Relaxed crystal structures

LiAlO2 (Pna21), relaxed in r2SCAN+rVV10:
{"group": "Pna2_1", "cell": {"a": 5.248, "b": 6.238, "c": 4.869}, "sites": [["Al", "4a", 0.0798, 0.1262, 0], ["Li", "4a", 0.4179, 0.124, 0.4928], ["O", "4a", 0.4016, 0.1463, 0.9004], ["O", "4a", 0.0622, 0.1055, 0.3614]]}

LiBO2 (Pna21), relaxed in r2SCAN+rVV10:
{"group": "Pna2_1", "cell": {"a": 4.466, "b": 5.861, "c": 4.352}, "sites": [["B", "4a", 0.0594, 0.1249, 0], ["Li", "4a", 0.4337, 0.123, 0.4837], ["O", "4a", 0.379, 0.1709, 0.9203], ["O", "4a", 0.0351, 0.0817, 0.3354]]}

LiBO2 (Pmc21), relaxed in r2SCAN+rVV10:
{"group": "Pmc2_1", "cell": {"a": 2.543, "b": 5.181, "c": 4.329}, "sites": [["B", "2a", 0, 0.3598, 0], ["Li", "2b", 0.5, 0.1607, 0.4788], ["O", "2a", 0, 0.3964, 0.3359], ["O", "2b", 0.5, 0.208, 0.9213]]}
